Relaxed surfaces of In3Ti3Pd2Li2Au (P3m1)

Miller indices refer to the conventional cell with roughly a = 4.4 Å, c = 10.8 Å. A slab's termination, or an adsorbate's site, needn't be the most stable one. Unless it was free, the lattice is the bulk crystal's, which may come from another functional.

A (0001) slab (1 Au, 3 In, 2 Li, 2 Pd and 3 Ti atoms), relaxed in r2SCAN with the first 4 atoms held:
11
Lattice="4.4802 0 0 -2.2401 3.88 0 0 0 24.6603" pbc="T T F"
Li 0 0 10.23
Ti 0 2.587 11.255
Pd 2.24 1.293 11.952
In 0 0 12.962
Ti 0 0 7.495
Au 0 2.587 8.152
In 2.24 1.293 9.208
Ti 2.24 1.293 14.619
Pd 0 0 15.626
In 0 2.587 16.089
Li 2.24 1.293 17.375

A (11-20) slab (5 Au, 15 In, 10 Li, 10 Pd and 15 Ti atoms), relaxed in r2SCAN:
55
Lattice="7.76 0 0 0 10.9125 0 0 0 23.6605" pbc="T T F"
Li 7.675 8.31 6.245
Li 4.989 4.539 6.275
In 5.22 7.207 7.086
In 0.159 0.055 7.273
In 2.526 3.5 7.267
Ti 7.721 5.438 7.445
Au 2.463 6.445 7.355
Pd 7.689 2.803 7.525
Ti 2.577 9.152 7.509
Pd 5.234 9.945 7.515
Ti 5.333 1.701 7.727
Ti 3.918 5.372 9.39
Li 4.023 8.168 9.533
Ti 6.551 9.31 9.497
Ti 1.272 1.714 9.572
Pd 3.863 2.756 9.579
Li 1.331 4.452 9.63
Au 6.433 6.417 9.585
In 1.274 7.304 9.631
Pd 1.351 9.975 9.63
In 3.875 0.053 9.669
In 6.414 3.625 9.656
In 0.031 0.106 11.83
Ti 5.199 1.737 11.83
Pd 7.726 2.8 11.83
In 2.557 3.426 11.83
Li 5.025 4.543 11.83
Ti 7.737 5.44 11.83
Au 2.606 6.253 11.83
In 5.142 7.312 11.83
Li 7.704 8.315 11.83
Ti 2.635 9.209 11.83
Pd 5.237 9.99 11.83
In 3.875 0.053 13.991
In 6.414 3.625 14.005
Li 1.331 4.452 14.03
In 1.274 7.304 14.029
Pd 1.351 9.975 14.031
Ti 1.272 1.714 14.088
Pd 3.863 2.756 14.082
Au 6.433 6.417 14.075
Li 4.023 8.168 14.128
Ti 6.551 9.31 14.163
Ti 3.918 5.372 14.271
Ti 5.333 1.701 15.934
Pd 7.689 2.803 16.135
Pd 5.234 9.945 16.145
Ti 7.721 5.438 16.216
Ti 2.577 9.152 16.151
Au 2.463 6.445 16.306
In 0.159 0.055 16.387
In 2.526 3.5 16.394
In 5.22 7.207 16.575
Li 4.989 4.539 17.385
Li 7.675 8.31 17.415

A (0001) slab (2 Au, 6 In, 4 Li, 4 Pd and 6 Ti atoms), relaxed in r2SCAN with the first 8 atoms held:
22
Lattice="4.4802 0 0 0 7.76 0 0 0 25.6125" pbc="T T F"
Ti 2.24 1.293 11.708
Ti 0 5.173 11.708
Pd 0 0 12.781
Pd 2.24 3.88 12.781
In 0 2.587 13.436
In 2.24 6.467 13.436
Li 2.24 1.293 14.43
Li 0 5.173 14.43
Li 0 7.608 7.311
Ti 0 2.631 8.652
Pd 2.24 1.277 8.936
Ti 2.24 6.45 9.031
Pd 0 5.191 9.109
In 0 0.101 10.121
In 2.24 3.796 10.075
Ti 0 0.003 15.5
Ti 2.24 3.88 15.459
Au 2.24 6.447 16.25
Au 0 2.612 16.32
In 2.24 1.236 17.184
In 0 5.245 17.219
Li 2.24 3.879 18.38

A (01-11) slab (3 Au, 9 In, 6 Li, 6 Pd and 9 Ti atoms), relaxed in r2SCAN with the first 11 atoms held:
33
Lattice="4.4802 0 0 -2.2401 11.5817 0 0 0 24.8575" pbc="T T F"
Ti 0 10.498 11.006
Ti 0 2.49 11.108
Ti 2.24 6.385 11.096
Pd 0 0.006 11.991
Pd 2.24 3.934 11.967
Au 0 7.681 12.007
In 2.24 1.391 12.871
In 2.24 9.052 12.893
In 0 4.985 12.966
Li 0 10.399 13.786
Li 2.24 6.355 13.852
Ti 0 5.062 7.568
Ti 2.24 9.091 7.569
Ti 2.24 1.302 7.815
Au 2.24 6.42 8.197
Pd 0 10.296 8.343
Pd 0 2.612 8.363
In 0 0.047 9.23
In 0 7.726 9.157
In 2.24 3.816 9.256
Li 2.24 9.06 10.229
Li 0 5.066 10.272
Ti 0 0.118 14.73
Ti 2.24 3.819 14.76
Ti 0 7.698 14.855
Pd 2.24 1.25 15.62
Pd 0 5.244 15.595
Au 2.24 8.962 15.71
In 0 2.657 16.172
In 2.24 6.269 16.514
In 0 10.342 16.471
Li 0 0.142 17.554
Li 0 7.708 17.637

A (10-13) slab (4 Au, 12 In, 8 Li, 8 Pd and 12 Ti atoms), relaxed in r2SCAN with the first 18 atoms held:
44
Lattice="4.4802 0 0 2.2401 15.9553 0 0 0 25.0687" pbc="T T F"
In 2.24 10.36 10.688
Au 2.24 3.374 10.8
Ti 4.48 12.416 10.991
Li 4.48 5.661 11.349
In 2.24 14.541 11.366
Pd 2.24 7.782 11.721
Ti 2.24 0.861 11.902
In 4.48 3.111 12.411
Pd 2.24 12.206 12.657
Ti 2.24 5.419 12.982
Li 4.48 14.278 12.976
In 4.48 7.53 13.342
Au 4.48 0.543 13.454
Ti 2.24 9.586 13.644
Li 2.24 2.831 14.003
In 4.48 11.711 14.02
Pd 4.48 4.952 14.374
Ti 2.24 13.986 14.555
Li 2.24 4.164 7.092
Pd 4.48 2.2 7.485
In 4.48 13.419 7.603
Li 2.24 8.601 8.074
Ti 2.24 15.233 8.305
Au 4.48 6.643 8.373
In 2.24 1.464 8.605
Ti 2.24 12.64 9.005
Pd 4.48 10.818 9.131
Ti 4.48 3.821 9.234
In 2.24 5.947 9.682
Pd 4.48 15.013 9.955
Li 4.48 1.228 10.28
Ti 4.48 8.359 10.333
In 2.24 0.176 15.166
Pd 4.48 9.373 15.258
Li 2.24 11.327 15.527
Ti 4.48 2.725 15.611
In 2.24 4.978 16.096
Au 4.48 13.507 16.141
Ti 4.48 6.941 16.212
Pd 2.24 2.323 16.719
In 2.24 8.826 16.879
Li 2.24 15.719 17.141
Ti 4.48 10.891 17.292
In 2.24 12.738 17.685

A (10-13) slab (4 Au, 12 In, 8 Li, 8 Pd and 12 Ti atoms), relaxed in r2SCAN with the first 18 atoms held:
44
Lattice="4.4802 0 0 2.2401 15.9553 0 0 0 25.0687" pbc="T T F"
In 2.24 10.36 10.688
Au 2.24 3.374 10.8
Ti 4.48 12.416 10.991
Li 4.48 5.661 11.349
In 2.24 14.541 11.366
Pd 2.24 7.782 11.721
Ti 2.24 0.861 11.902
In 4.48 3.111 12.411
Pd 2.24 12.206 12.657
Ti 2.24 5.419 12.982
Li 4.48 14.278 12.976
In 4.48 7.53 13.342
Au 4.48 0.543 13.454
Ti 2.24 9.586 13.644
Li 2.24 2.831 14.003
In 4.48 11.711 14.02
Pd 4.48 4.952 14.374
Ti 2.24 13.986 14.555
Li 2.24 4.251 7.09
Pd 4.48 2.223 7.465
In 4.48 13.418 7.609
Li 2.24 8.615 8.096
Ti 2.24 15.224 8.301
Au 4.48 6.595 8.373
In 2.24 1.485 8.602
Ti 2.24 12.621 9.01
Pd 4.48 10.814 9.125
Ti 4.48 3.832 9.231
In 2.24 5.951 9.695
Pd 4.48 15.027 9.949
Li 4.48 1.227 10.278
Ti 4.48 8.361 10.327
In 2.24 0.178 15.172
Pd 4.48 9.37 15.266
Li 2.24 11.33 15.528
Ti 4.48 2.695 15.592
In 2.24 4.967 16.091
Au 4.48 13.508 16.142
Ti 4.48 6.928 16.2
Pd 2.24 2.324 16.735
In 2.24 8.812 16.885
Li 2.24 15.733 17.137
Ti 4.48 10.885 17.284
In 2.24 12.733 17.692

A (01-14) slab (5 Au, 15 In, 10 Li, 10 Pd and 15 Ti atoms), relaxed in r2SCAN with the first 22 atoms held:
55
Lattice="4.4802 0 0 0 18.9724 0 0 0 25.7666" pbc="T T F"
Ti 0 3.306 11.722
Li 2.24 1.658 11.816
In 0 6.404 11.813
Pd 2.24 11.13 11.837
In 0 0.043 11.865
Pd 2.24 4.765 11.896
Ti 0 15.8 11.941
Au 2.24 17.385 11.936
Ti 0 9.455 11.971
In 0 12.565 12.045
Li 2.24 14.195 11.976
Li 0 4.832 14.048
Ti 2.24 6.48 13.953
In 2.24 9.577 14.045
In 2.24 3.217 14.097
Pd 0 7.939 14.127
Pd 0 14.304 14.069
Ti 2.24 0.002 14.172
Au 0 1.586 14.167
Ti 2.24 12.629 14.202
Li 0 17.368 14.207
In 2.24 15.739 14.277
Li 2.24 7.81 6.211
Li 2.24 14.384 7.208
In 0 0.448 7.256
In 0 6.471 7.301
Au 2.24 10.793 7.507
In 0 12.4 7.483
Pd 2.24 17.8 7.489
Pd 2.24 4.872 7.558
Ti 0 9.354 7.577
Ti 0 3.462 7.808
Li 0 16.583 8.227
Ti 2.24 0.057 9.534
In 2.24 3.206 9.649
Ti 2.24 6.302 9.634
Ti 2.24 12.653 9.59
In 2.24 15.886 9.634
Pd 0 1.643 9.714
Pd 0 7.939 9.678
Au 0 14.185 9.718
Li 0 10.974 9.802
In 2.24 9.311 9.851
Ti 0 10.914 14.759
Pd 2.24 11.429 16.235
Ti 0 3.157 16.323
In 0 6.201 16.292
Pd 2.24 17.421 16.29
Au 2.24 4.6 16.363
Ti 0 15.936 16.45
Li 2.24 8.231 16.456
In 0 0.115 16.592
Ti 2.24 14.403 16.67
In 0 12.889 16.834
Li 2.24 1.485 17.653

A (01-14) slab (5 Au, 15 In, 10 Li, 10 Pd and 15 Ti atoms), relaxed in r2SCAN with the first 22 atoms held:
55
Lattice="4.4802 0 0 0 18.9724 0 0 0 25.7666" pbc="T T F"
Ti 0 3.306 11.722
Li 2.24 1.658 11.816
In 0 6.404 11.813
Pd 2.24 11.13 11.837
In 0 0.043 11.865
Pd 2.24 4.765 11.896
Ti 0 15.8 11.941
Au 2.24 17.385 11.936
Ti 0 9.455 11.971
In 0 12.565 12.045
Li 2.24 14.195 11.976
Li 0 4.832 14.048
Ti 2.24 6.48 13.953
In 2.24 9.577 14.045
In 2.24 3.217 14.097
Pd 0 7.939 14.127
Pd 0 14.304 14.069
Ti 2.24 0.002 14.172
Au 0 1.586 14.167
Ti 2.24 12.629 14.202
Li 0 17.368 14.207
In 2.24 15.739 14.277
Li 2.24 7.785 6.231
Li 2.24 14.4 7.207
In 0 0.365 7.3
In 0 6.458 7.318
Au 2.24 10.798 7.51
In 0 12.41 7.478
Pd 2.24 17.765 7.499
Pd 2.24 4.875 7.571
Ti 0 9.355 7.579
Ti 0 3.47 7.805
Li 0 16.527 8.194
Ti 2.24 0.05 9.527
Ti 2.24 6.302 9.633
Ti 2.24 12.655 9.587
In 2.24 15.886 9.637
Pd 0 1.651 9.713
In 2.24 3.207 9.651
Pd 0 7.943 9.678
Au 0 14.181 9.721
Li 0 10.982 9.797
In 2.24 9.315 9.851
Ti 0 10.923 14.736
Pd 2.24 11.42 16.241
Ti 0 3.157 16.323
In 0 6.205 16.291
Pd 2.24 17.428 16.289
Au 2.24 4.598 16.367
Ti 0 15.96 16.447
Li 2.24 8.243 16.454
In 0 0.119 16.598
Ti 2.24 14.393 16.679
In 0 12.883 16.823
Li 2.24 1.49 17.662

A (01-12) slab (4 Au, 12 In, 8 Li, 8 Pd and 12 Ti atoms), relaxed in r2SCAN with the first 17 atoms held:
44
Lattice="4.4802 0 0 0 13.3903 0 0 0 27.2578" pbc="T T F"
In 2.24 9.704 11.513
Ti 0 2.903 11.587
Pd 2.24 4.527 12.02
Li 0 11.243 12.005
Ti 2.24 12.828 12.465
In 0 5.81 12.694
Pd 0 0.755 13.115
Li 2.24 7.37 13.172
In 2.24 2.327 13.584
Ti 0 8.896 13.674
Au 2.24 10.391 14.197
Ti 2.24 5.152 14.749
In 0 11.952 14.675
Li 2.24 0.101 15.167
Pd 0 6.775 15.182
Ti 0 1.686 15.627
In 2.24 8.059 15.856
Ti 0 4.482 7.537
Li 2.24 9.321 7.687
Au 2.24 5.906 7.964
In 0 7.627 8.231
Ti 2.24 0.801 8.751
Pd 0 2.254 8.928
In 2.24 3.622 9.483
Ti 0 10.399 9.48
Pd 2.24 11.821 9.861
Li 0 5.253 10.083
In 0 13.378 10.418
Ti 2.24 6.772 10.467
Au 0 8.143 11.073
Pd 2.24 3.011 16.168
Li 0 9.607 16.256
In 0 4.499 16.651
Ti 2.24 11.216 16.948
Au 0 12.722 17.355
In 2.24 0.937 17.918
Ti 0 7.358 17.954
Pd 2.24 8.968 18.336
Ti 2.24 3.851 18.544
In 0 10.299 18.841
Li 0 1.859 19.216
Pd 0 5.055 19.269
Li 2.24 12.091 19.625
In 2.24 6.593 19.688

A (01-13) slab (12 Au, 36 In, 24 Li, 24 Pd and 36 Ti atoms), relaxed in r2SCAN with the first 54 atoms held:
132
Lattice="4.4802 0 0 -2.2401 47.8658 0 0 0 25.4625" pbc="T T F"
Ti 2.24 0.235 10.734
Ti 0 16.19 10.734
Ti 2.24 32.146 10.734
Pd 0 1.912 10.836
Pd 2.24 17.867 10.836
Pd 0 33.823 10.836
In 2.24 3.304 11.243
In 0 19.259 11.243
In 2.24 35.214 11.243
Li 0 4.927 11.402
Li 2.24 20.883 11.402
Li 0 36.838 11.402
Ti 2.24 6.522 11.592
Ti 0 22.477 11.592
Ti 2.24 38.433 11.592
Au 0 8.092 11.809
Au 2.24 24.047 11.809
Au 0 40.002 11.809
In 2.24 9.716 11.967
In 0 25.671 11.967
In 2.24 41.627 11.967
Li 0 11.323 12.144
Li 2.24 27.278 12.144
Li 0 43.233 12.144
Ti 2.24 12.967 12.281
Ti 0 28.923 12.281
Ti 2.24 44.878 12.281
Pd 0 14.387 12.657
Pd 2.24 30.342 12.657
Pd 0 46.298 12.657
In 0 0.066 12.805
In 2.24 16.021 12.805
In 0 31.977 12.805
Ti 0 3.066 13.388
Ti 2.24 19.021 13.388
Ti 0 34.976 13.388
Pd 2.24 4.743 13.49
Pd 0 20.698 13.49
Pd 2.24 36.653 13.49
In 0 6.134 13.896
In 2.24 22.09 13.896
In 0 38.045 13.896
Li 2.24 7.758 14.056
Li 0 23.713 14.056
Li 2.24 39.668 14.056
Ti 0 9.353 14.246
Ti 2.24 25.308 14.246
Ti 0 41.263 14.246
Au 2.24 10.922 14.462
Au 0 26.878 14.462
Au 2.24 42.833 14.462
In 0 12.547 14.621
In 2.24 28.502 14.621
In 0 44.457 14.621
Li 2.24 34.561 7.345
Li 2.24 2.639 7.355
Pd 0 9.051 7.506
Li 0 18.282 7.53
Li 2.24 7.359 7.608
In 2.24 10.571 7.551
Li 2.24 39.847 8.03
Li 0 23.996 8.095
In 0 1.01 8.208
In 0 32.929 8.212
In 2.24 16.792 8.311
Pd 0 15.166 8.441
Ti 2.24 13.763 8.474
Pd 2.24 31.225 8.512
Pd 0 47.18 8.511
Ti 2.24 19.682 9.028
Ti 0 3.759 9.056
Ti 0 35.682 9.064
Au 2.24 5.144 9.194
Au 0 21.134 9.221
In 2.24 22.86 9.204
Au 2.24 37.092 9.205
In 0 38.832 9.218
In 0 6.88 9.258
Ti 0 10.02 9.686
Ti 0 41.777 9.844
Ti 2.24 25.821 9.853
Ti 0 30.611 9.932
Ti 2.24 46.565 9.929
Pd 2.24 11.618 10.048
In 2.24 28.892 9.961
In 0 44.855 9.973
Pd 0 27.441 10.088
Pd 2.24 43.408 10.09
In 0 13.153 10.213
Li 2.24 14.101 14.704
Li 0 30.168 14.828
Li 2.24 46.117 14.828
Ti 0 15.732 15.073
Ti 2.24 31.726 15.063
Ti 0 47.679 15.063
Pd 0 1.205 15.233
Pd 0 33.117 15.233
In 2.24 2.791 15.376
Pd 2.24 17.175 15.382
In 2.24 34.704 15.377
In 0 18.719 15.492
Ti 2.24 20.203 15.911
Ti 0 21.905 16.004
Ti 2.24 5.914 16.11
Pd 0 7.53 16.142
Pd 2.24 23.446 16.126
Ti 2.24 37.844 16.118
Pd 0 39.462 16.14
In 0 25.058 16.645
In 2.24 9.077 16.667
In 2.24 41.028 16.68
Ti 2.24 12.114 16.812
Ti 0 28.21 16.794
Ti 2.24 44.153 16.787
Au 2.24 29.649 17.04
Au 0 45.606 17.042
Au 0 13.508 17.112
In 2.24 15.104 17.198
Ti 0 2.435 17.374
In 0 31.316 17.387
Ti 0 34.355 17.371
In 2.24 47.267 17.387
Li 0 16.945 17.706
Pd 2.24 3.796 17.836
Li 2.24 26.335 17.833
Pd 2.24 35.719 17.832
In 0 5.402 17.887
Li 0 10.344 17.923
In 0 37.328 17.889
Li 0 42.321 17.884
Li 2.24 0.515 18.584
Li 2.24 32.444 18.577

A (01-13) slab (12 Au, 36 In, 24 Li, 24 Pd and 36 Ti atoms), relaxed in r2SCAN with the first 54 atoms held:
132
Lattice="4.4802 0 0 -2.2401 47.8658 0 0 0 25.4625" pbc="T T F"
Ti 2.24 0.235 10.734
Ti 0 16.19 10.734
Ti 2.24 32.146 10.734
Pd 0 1.912 10.836
Pd 2.24 17.867 10.836
Pd 0 33.823 10.836
In 2.24 3.304 11.243
In 0 19.259 11.243
In 2.24 35.214 11.243
Li 0 4.927 11.402
Li 2.24 20.883 11.402
Li 0 36.838 11.402
Ti 2.24 6.522 11.592
Ti 0 22.477 11.592
Ti 2.24 38.433 11.592
Au 0 8.092 11.809
Au 2.24 24.047 11.809
Au 0 40.002 11.809
In 2.24 9.716 11.967
In 0 25.671 11.967
In 2.24 41.627 11.967
Li 0 11.323 12.144
Li 2.24 27.278 12.144
Li 0 43.233 12.144
Ti 2.24 12.967 12.281
Ti 0 28.923 12.281
Ti 2.24 44.878 12.281
Pd 0 14.387 12.657
Pd 2.24 30.342 12.657
Pd 0 46.298 12.657
In 0 0.066 12.805
In 2.24 16.021 12.805
In 0 31.977 12.805
Ti 0 3.066 13.388
Ti 2.24 19.021 13.388
Ti 0 34.976 13.388
Pd 2.24 4.743 13.49
Pd 0 20.698 13.49
Pd 2.24 36.653 13.49
In 0 6.134 13.896
In 2.24 22.09 13.896
In 0 38.045 13.896
Li 2.24 7.758 14.056
Li 0 23.713 14.056
Li 2.24 39.668 14.056
Ti 0 9.353 14.246
Ti 2.24 25.308 14.246
Ti 0 41.263 14.246
Au 2.24 10.922 14.462
Au 0 26.878 14.462
Au 2.24 42.833 14.462
In 0 12.547 14.621
In 2.24 28.502 14.621
In 0 44.457 14.621
Li 2.24 2.627 7.348
Li 2.24 34.551 7.342
Pd 0 9.041 7.512
Li 0 18.256 7.536
Li 2.24 7.357 7.59
In 2.24 10.554 7.556
In 0 1.007 8.209
Li 0 24.149 8.196
In 0 32.926 8.213
Li 2.24 40.05 8.159
In 2.24 16.775 8.321
Pd 0 15.163 8.445
Ti 2.24 13.76 8.472
Pd 2.24 31.231 8.513
Pd 0 47.187 8.511
Ti 2.24 19.673 9.025
Ti 0 3.757 9.051
Ti 0 35.68 9.06
Au 2.24 5.14 9.188
Au 0 21.133 9.225
In 2.24 22.862 9.2
Au 2.24 37.095 9.209
In 0 38.834 9.209
In 0 6.878 9.257
Ti 0 10.015 9.689
Ti 0 41.791 9.85
Ti 2.24 25.834 9.855
Pd 2.24 11.618 10.049
In 2.24 28.895 9.962
Ti 0 30.61 9.953
In 0 44.857 9.971
Ti 2.24 46.565 9.952
Pd 0 27.437 10.08
Pd 2.24 43.404 10.081
In 0 13.153 10.215
Li 2.24 14.099 14.704
Li 0 30.166 14.832
Li 2.24 46.115 14.834
Ti 0 15.732 15.073
Ti 2.24 31.728 15.067
Ti 0 47.681 15.069
Pd 0 1.201 15.237
Pd 0 33.113 15.237
In 2.24 2.79 15.368
Pd 2.24 17.171 15.382
In 2.24 34.704 15.37
In 0 18.719 15.479
Ti 2.24 20.2 15.942
Ti 0 21.919 15.995
Ti 2.24 5.908 16.097
Pd 0 7.529 16.139
Pd 2.24 23.464 16.119
Ti 2.24 37.835 16.104
Pd 0 39.458 16.138
In 2.24 9.066 16.647
In 0 25.063 16.652
In 2.24 41.012 16.653
Ti 2.24 12.106 16.815
Ti 0 28.208 16.795
Ti 2.24 44.145 16.789
Au 2.24 29.651 17.039
Au 0 45.605 17.041
Au 0 13.496 17.119
In 2.24 15.098 17.196
Ti 0 2.43 17.393
In 0 31.319 17.398
Ti 0 34.349 17.391
In 2.24 47.268 17.399
Li 0 16.955 17.697
Pd 2.24 3.798 17.82
Li 2.24 26.329 17.836
Pd 2.24 35.719 17.818
Li 0 42.272 17.849
In 0 5.385 17.876
Li 0 10.311 17.897
In 0 37.306 17.873
Li 2.24 0.495 18.621
Li 2.24 32.423 18.614

A (11-20) slab (15 Au, 45 In, 30 Li, 30 Pd and 45 Ti atoms), relaxed in r2SCAN:
165
Lattice="13.3903 0 0 -0.101 18.9721 0 0 0 23.6605" pbc="T T F"
Li 6.742 4.677 6.109
Li 2.184 4.761 6.084
Li 6.539 17.726 6.115
Li 11.165 17.686 6.168
Li 2.201 11.203 6.98
In 13.276 13.029 7.012
In 8.942 0.05 7.071
In 13.354 6.03 7.148
In 4.456 6.134 7.064
In 0.191 0.023 7.246
In 9.005 6.059 7.172
Li 8.944 9.717 7.158
In 8.866 12.98 7.242
Au 11.109 14.709 7.248
In 4.25 18.963 7.231
Ti -0.041 9.168 7.281
In 4.584 12.917 7.289
Au 6.706 1.798 7.35
Au 2.243 7.9 7.366
Ti 4.533 9.299 7.383
Pd 2.221 14.332 7.413
Pd 6.706 14.571 7.415
Ti 0.015 16.071 7.423
Ti 8.837 16.069 7.39
Pd 11.193 1.576 7.535
Pd 2.298 1.749 7.544
Ti 4.434 3.182 7.48
Ti 8.991 3.203 7.555
Pd 6.662 7.702 7.556
Pd 11.237 7.667 7.642
Ti 4.451 15.896 7.613
Ti 0.05 3.08 7.705
Au 0.072 11.213 9.178
Ti 11.103 12.701 9.188
Ti 8.978 7.894 9.346
Ti 6.708 0 9.405
Ti 2.213 6.186 9.438
In 11.189 9.675 9.376
Pd 4.448 11.081 9.362
Pd 8.958 11.222 9.389
Ti 6.648 12.715 9.384
Ti 2.422 12.845 9.39
Ti 11.438 0.127 9.501
Ti 6.774 6.233 9.498
Li -0.038 7.713 9.526
Li 4.507 7.761 9.511
In 2.251 9.55 9.504
In 6.729 9.641 9.474
Li 0.038 14.339 9.477
Ti 2.213 0.024 9.579
Li 4.468 1.538 9.642
Li 9.042 1.48 9.591
Ti 11.18 6.116 9.599
Li 8.865 14.336 9.587
In 2.263 15.945 9.612
In 6.615 15.948 9.614
In 11.143 15.969 9.614
Pd -0.01 17.428 9.611
Pd 4.436 17.531 9.614
Au 8.913 17.569 9.603
In 6.751 3.184 9.685
In 11.25 3.167 9.745
Au 4.465 4.73 9.651
Pd 8.965 4.712 9.684
Pd 0.063 4.754 9.668
In 2.189 3.139 9.771
Pd 6.765 7.901 11.643
Pd 11.194 8.072 11.598
Ti -0.016 9.558 11.608
Li 11.065 11.239 11.648
In 0.008 12.695 11.559
In 4.575 12.725 11.628
Au 2.186 7.874 11.717
Ti 8.868 9.524 11.712
Ti 4.604 9.582 11.678
Li 2.33 11.249 11.691
In 8.745 12.613 11.669
Pd 2.23 14.207 11.733
Au 11.09 14.185 11.725
Pd 6.725 14.335 11.728
In 0.174 0.071 11.804
In 13.229 6.306 11.848
In 4.521 6.407 11.841
Ti 4.38 15.791 11.772
Ti 0.111 15.898 11.775
Ti 8.875 15.873 11.794
Li 6.558 17.564 11.817
Li 11.202 17.558 11.807
In 4.318 -0.001 11.867
In 9.011 0.095 11.898
Au 6.679 1.541 11.899
Ti 4.469 3.181 11.923
Ti 9.114 3.221 11.895
Ti 13.352 3.199 11.92
Li 2.183 4.876 11.914
Li 6.816 4.859 11.885
In 9.076 6.406 11.878
Pd 11.261 1.576 11.992
Pd 2.278 1.743 12.062
In 6.74 9.564 13.844
In 11.104 9.572 13.833
Li -0.033 8.021 13.871
In 2.267 9.611 13.868
Pd 4.496 11.079 13.863
Au 0.011 11.181 13.852
Pd 8.924 11.16 13.921
Li 0.042 14.074 13.943
In 2.241 15.827 13.93
In 6.595 15.812 13.939
Ti 6.589 12.641 13.954
Ti 2.449 12.737 14.041
Li 8.851 14.142 13.957
In 11.142 15.824 13.953
Pd -0.041 17.368 14
Pd 4.452 17.402 14.039
In 6.743 3.256 14.08
Pd 8.969 4.754 14.06
Pd 0.047 4.927 14.13
Ti 11.116 6.383 14.128
Ti 6.963 6.478 14.135
Li 4.557 7.894 14.089
Ti 11.091 12.592 14.129
Au 8.865 17.4 14.078
Ti 2.183 18.791 14.131
Li 4.442 1.496 14.173
Li 9.024 1.518 14.212
In 11.238 3.317 14.162
In 2.273 3.394 14.246
Au 4.558 4.925 14.151
Ti 11.171 18.9 14.222
Ti 0.091 1.58 14.283
Ti 2.214 6.403 14.264
Ti 6.605 18.883 14.275
Ti 8.906 9.388 15.824
Pd 2.329 1.435 16.033
Ti 4.429 15.703 15.953
Pd 11.179 1.419 16.125
Pd 6.672 7.933 16.084
Pd 11.167 8.17 16.051
Ti -0.04 9.686 16.07
Ti 4.534 9.692 16.057
Pd 2.197 14.152 16.056
Pd 6.688 14.355 16.099
Ti -0.021 15.793 16.067
Ti 8.971 3.279 16.19
Au 2.29 8.335 16.24
Au 11.087 14.352 16.223
Ti 8.843 15.788 16.186
Au 6.729 1.725 16.29
Ti 4.504 3.235 16.263
In 0.011 6.671 16.269
In 4.586 12.611 16.27
In 8.714 12.564 16.301
Li 0.009 3.511 16.418
In 9.077 6.348 16.388
In -0.057 12.606 16.423
In 0.04 18.697 16.489
In 4.382 18.797 16.507
In 4.336 6.39 16.619
In 8.822 18.852 16.613
Li 2.278 11.263 17.344
Li 6.73 5.105 17.395
Li 11.015 11.318 17.354
Li 6.576 17.358 17.536
Li 11.13 17.369 17.505
